Relaxed surfaces of MgSn7Pt4 (P-43m)

Miller indices refer to the conventional cell with roughly a = 6.4 Å. A slab's termination, or an adsorbate's site, needn't be the most stable one. Unless it was free, the lattice is the bulk crystal's, which may come from another functional.

A (111) slab (3 Mg, 12 Pt and 21 Sn atoms), relaxed in RPBE with the first 20 atoms held:
36
Lattice="9.2619 0 0 4.6309 8.021 0 0 0 23.7729" pbc="T T F"
Sn 2.319 1.339 5.854
Sn 6.943 1.339 5.854
Sn 4.631 5.343 5.854
Mg 9.262 5.347 6.339
Pt 0 0 6.901
Pt 4.631 0.019 6.949
Pt 2.332 4.001 6.949
Pt 6.93 4.001 6.949
Sn 4.631 2.674 7.75
Sn 9.262 2.607 7.763
Sn 6.889 6.717 7.763
Sn 11.635 6.717 7.763
Mg 0 0 9.691
Sn 4.631 0 9.691
Sn 2.315 4.011 9.691
Sn 6.946 4.011 9.691
Pt 9.262 2.652 10.629
Pt 6.927 6.695 10.629
Pt 11.596 6.695 10.629
Pt 4.631 2.674 10.66
Sn 2.319 1.339 11.554
Sn 6.943 1.339 11.554
Sn 4.631 5.343 11.554
Sn 9.262 5.347 11.61
Mg 4.631 2.674 13.439
Sn 9.262 2.673 13.509
Sn 6.946 6.685 13.509
Sn 11.578 6.685 13.509
Pt 2.307 1.332 14.331
Pt 6.955 1.332 14.331
Pt 4.631 5.357 14.331
Pt 9.262 5.347 14.406
Sn 4.631 0.051 15.292
Sn 2.36 3.985 15.292
Sn 6.902 3.985 15.292
Sn 0 0 15.425

A (111) slab with O added as an adsorbate (3 Mg, 1 O, 12 Pt and 21 Sn atoms), relaxed in RPBE with the first 20 atoms held:
37
Lattice="9.2619 0 0 4.6309 8.021 0 0 0 23.7729" pbc="T T F"
Sn 0 0 5.84
Sn 4.631 0.048 5.973
Sn 2.357 3.986 5.973
Sn 6.904 3.986 5.973
Pt 2.305 1.331 6.924
Pt 6.957 1.331 6.924
Pt 9.262 5.347 6.877
Pt 4.631 5.359 6.924
Mg 4.631 2.674 7.826
Sn 9.262 2.677 7.759
Sn 6.949 6.683 7.759
Sn 11.575 6.683 7.759
Sn 2.315 1.337 9.691
Sn 6.946 1.337 9.691
Sn 4.631 5.347 9.691
Sn 9.262 5.347 9.691
Pt 4.631 2.674 10.613
Pt 9.262 2.652 10.644
Pt 6.927 6.695 10.644
Pt 11.596 6.695 10.644
Sn 6.966 4.022 11.512
Mg 0 0 11.632
Sn 4.585 0.044 11.561
Sn 2.33 3.949 11.561
Sn 11.591 6.692 13.352
Sn 9.264 2.523 13.566
Sn 6.817 6.761 13.566
Sn 4.876 2.815 13.698
Pt 7.285 4.206 14.171
Pt 4.549 0.111 14.254
Pt 2.371 3.884 14.254
Pt 13.759 7.944 14.546
Sn 2.295 1.325 15.419
Mg 9.619 5.554 15.36
Sn 6.665 0.387 16.018
Sn 3.667 5.579 16.018
O 10.986 6.342 16.626

A (111) slab with O added as an adsorbate (3 Mg, 1 O, 12 Pt and 21 Sn atoms), relaxed in RPBE with the first 20 atoms held:
37
Lattice="9.2619 0 0 4.6309 8.021 0 0 0 23.7729" pbc="T T F"
Sn 2.319 1.339 5.854
Sn 6.943 1.339 5.854
Sn 4.631 5.343 5.854
Mg 9.262 5.347 6.339
Pt 0 0 6.901
Pt 4.631 0.019 6.949
Pt 2.332 4.001 6.949
Pt 6.93 4.001 6.949
Sn 4.631 2.674 7.75
Sn 9.262 2.607 7.763
Sn 6.889 6.717 7.763
Sn 11.635 6.717 7.763
Mg 0 0 9.691
Sn 4.631 0 9.691
Sn 2.315 4.011 9.691
Sn 6.946 4.011 9.691
Pt 9.262 2.652 10.629
Pt 6.927 6.695 10.629
Pt 11.596 6.695 10.629
Pt 4.631 2.674 10.66
Sn 4.617 5.368 11.547
Sn 2.343 1.32 11.579
Sn 6.947 1.331 11.564
Sn 9.212 5.332 11.589
Sn 11.49 6.665 13.449
Sn 9.317 2.645 13.45
Mg 4.724 2.67 13.53
Sn 6.927 6.67 13.552
Pt 7.102 1.203 14.338
Pt 2.383 1.357 14.314
Pt 4.439 5.535 14.313
Pt 9.197 5.314 14.381
O 5.548 3.781 14.945
Sn 4.655 0.014 15.327
Sn 11.538 3.97 15.331
Sn 0.057 0.006 15.482
Sn 7.412 3.639 15.814

A (111) slab (3 Mg, 12 Pt and 21 Sn atoms), relaxed in RPBE with the first 20 atoms held:
36
Lattice="9.2619 0 0 4.6309 8.021 0 0 0 23.7729" pbc="T T F"
Sn 0 0 5.84
Sn 4.631 0.048 5.973
Sn 2.357 3.986 5.973
Sn 6.904 3.986 5.973
Pt 2.305 1.331 6.924
Pt 6.957 1.331 6.924
Pt 9.262 5.347 6.877
Pt 4.631 5.359 6.924
Mg 4.631 2.674 7.826
Sn 9.262 2.677 7.759
Sn 6.949 6.683 7.759
Sn 11.575 6.683 7.759
Sn 2.315 1.337 9.691
Sn 6.946 1.337 9.691
Sn 4.631 5.347 9.691
Sn 9.262 5.347 9.691
Pt 4.631 2.674 10.613
Pt 9.262 2.652 10.644
Pt 6.927 6.695 10.644
Pt 11.596 6.695 10.644
Mg 0 0 11.609
Sn 4.632 0.007 11.557
Sn 2.322 4.008 11.557
Sn 6.943 4.008 11.555
Sn 9.269 2.613 13.5
Sn 4.636 2.676 13.497
Sn 6.897 6.72 13.5
Sn 11.641 6.721 13.501
Pt 4.639 0.023 14.299
Pt 2.339 4.006 14.299
Pt 6.936 4.004 14.297
Pt 0.009 0.005 14.373
Mg 9.267 5.35 14.922
Sn 2.325 1.342 15.406
Sn 6.955 1.343 15.405
Sn 4.641 5.352 15.405

A (111) slab with CO added as an adsorbate (1 C, 3 Mg, 1 O, 12 Pt and 21 Sn atoms), relaxed in RPBE with the first 20 atoms held:
38
Lattice="9.2619 0 0 4.6309 8.021 0 0 0 23.7729" pbc="T T F"
Sn 0 0 5.84
Sn 4.631 0.048 5.973
Sn 2.357 3.986 5.973
Sn 6.904 3.986 5.973
Pt 2.305 1.331 6.924
Pt 6.957 1.331 6.924
Pt 9.262 5.347 6.877
Pt 4.631 5.359 6.924
Mg 4.631 2.674 7.826
Sn 9.262 2.677 7.759
Sn 6.949 6.683 7.759
Sn 11.575 6.683 7.759
Sn 2.315 1.337 9.691
Sn 6.946 1.337 9.691
Sn 4.631 5.347 9.691
Sn 9.262 5.347 9.691
Pt 4.631 2.674 10.613
Pt 9.262 2.652 10.644
Pt 6.927 6.695 10.644
Pt 11.596 6.695 10.644
Sn 4.617 0.018 11.53
Sn 2.325 3.989 11.53
Mg 0.007 0.004 11.574
Sn 6.952 4.014 11.685
Sn 11.63 6.714 13.398
Sn 9.268 2.581 13.503
Sn 4.691 2.708 13.54
Sn 6.869 6.735 13.503
Pt 4.616 0.021 14.254
Pt 2.326 3.986 14.254
Pt 13.872 8.008 14.349
Pt 7.008 4.045 14.601
Mg 9.359 5.403 14.864
Sn 2.319 1.338 15.436
Sn 6.906 1.077 15.491
Sn 4.386 5.441 15.491
C 7.226 4.172 16.489
O 7.357 4.248 17.646

A (111) slab with CO added as an adsorbate (1 C, 3 Mg, 1 O, 12 Pt and 21 Sn atoms), relaxed in RPBE with the first 20 atoms held:
38
Lattice="9.2619 0 0 4.6309 8.021 0 0 0 23.7729" pbc="T T F"
Sn 0 0 5.84
Sn 4.631 0.048 5.973
Sn 2.357 3.986 5.973
Sn 6.904 3.986 5.973
Pt 2.305 1.331 6.924
Pt 6.957 1.331 6.924
Pt 9.262 5.347 6.877
Pt 4.631 5.359 6.924
Mg 4.631 2.674 7.826
Sn 9.262 2.677 7.759
Sn 6.949 6.683 7.759
Sn 11.575 6.683 7.759
Sn 2.315 1.337 9.691
Sn 6.946 1.337 9.691
Sn 4.631 5.347 9.691
Sn 9.262 5.347 9.691
Pt 4.631 2.674 10.613
Pt 9.262 2.652 10.644
Pt 6.927 6.695 10.644
Pt 11.596 6.695 10.644
Sn 4.631 0.007 11.546
Sn 2.321 4.008 11.544
Sn 6.941 4.008 11.544
Mg 0 -0.001 11.611
Sn 9.262 2.625 13.506
Sn 4.631 2.674 13.491
Sn 6.905 6.709 13.507
Sn 11.619 6.709 13.507
Pt 4.631 0.025 14.285
Pt 2.334 3.999 14.284
Pt 6.928 3.999 14.284
Pt 0 0 14.364
Mg 9.262 5.346 15.009
Sn 2.316 1.34 15.388
Sn 6.946 1.34 15.388
Sn 4.631 5.346 15.387
C 9.262 5.544 17.32
O 9.262 5.701 18.452
